Relaxed crystal structures

MgCuSn (P4/nmm), relaxed in r2SCAN:
{"group": "P4/nmm", "origin": 2, "cell": {"a": 4.266, "c": 6.367}, "sites": [["Mg", "2c", 0.25, 0.25, 0.7151], ["Cu", "2a", 0.75, 0.25, 0], ["Sn", "2c", 0.25, 0.25, 0.257]]}

MgZnGa (P4/nmm), relaxed in PBEsol:
{"group": "P4/nmm", "origin": 2, "cell": {"a": 3.959, "c": 6.727}, "sites": [["Mg", "2c", 0.25, 0.25, 0.6579], ["Zn", "2a", 0.75, 0.25, 0], ["Ga", "2c", 0.25, 0.25, 0.2513]]}

MgCuSn (P4/nmm), relaxed in PBEsol:
{"group": "P4/nmm", "origin": 2, "cell": {"a": 4.25, "c": 6.322}, "sites": [["Mg", "2c", 0.25, 0.25, 0.7148], ["Cu", "2a", 0.75, 0.25, 0], ["Sn", "2c", 0.25, 0.25, 0.2567]]}

MgAgGe (P4/nmm), relaxed in r2SCAN:
{"group": "P4/nmm", "origin": 2, "cell": {"a": 4.13, "c": 6.646}, "sites": [["Mg", "2c", 0.25, 0.25, 0.6741], ["Ag", "2a", 0.75, 0.25, 0], ["Ge", "2c", 0.25, 0.25, 0.2689]]}

CuGaAl (P4/nmm), relaxed in r2SCAN:
{"group": "P4/nmm", "origin": 2, "cell": {"a": 3.956, "c": 5.773}, "sites": [["Al", "2c", 0.25, 0.25, 0.716], ["Cu", "2a", 0.75, 0.25, 0], ["Ga", "2c", 0.25, 0.25, 0.2791]]}

LiZnGe (P4/nmm), relaxed in PBEsol:
{"group": "P4/nmm", "origin": 2, "cell": {"a": 3.838, "c": 6.642}, "sites": [["Li", "2c", 0.25, 0.25, 0.6607], ["Zn", "2a", 0.75, 0.25, 0], ["Ge", "2c", 0.25, 0.25, 0.2608]]}

KZnGe (P4/nmm), relaxed in r2SCAN:
{"group": "P4/nmm", "origin": 2, "cell": {"a": 4.341, "c": 8.022}, "sites": [["K", "2c", 0.25, 0.25, 0.6594], ["Zn", "2a", 0.75, 0.25, 0], ["Ge", "2c", 0.25, 0.25, 0.176]]}

LiGa2 (P4/nmm), relaxed in r2SCAN:
{"group": "P4/nmm", "origin": 2, "cell": {"a": 3.879, "c": 7.112}, "sites": [["Li", "2c", 0.25, 0.25, 0.6442], ["Ga", "2a", 0.75, 0.25, 0], ["Ga", "2c", 0.25, 0.25, 0.2612]]}
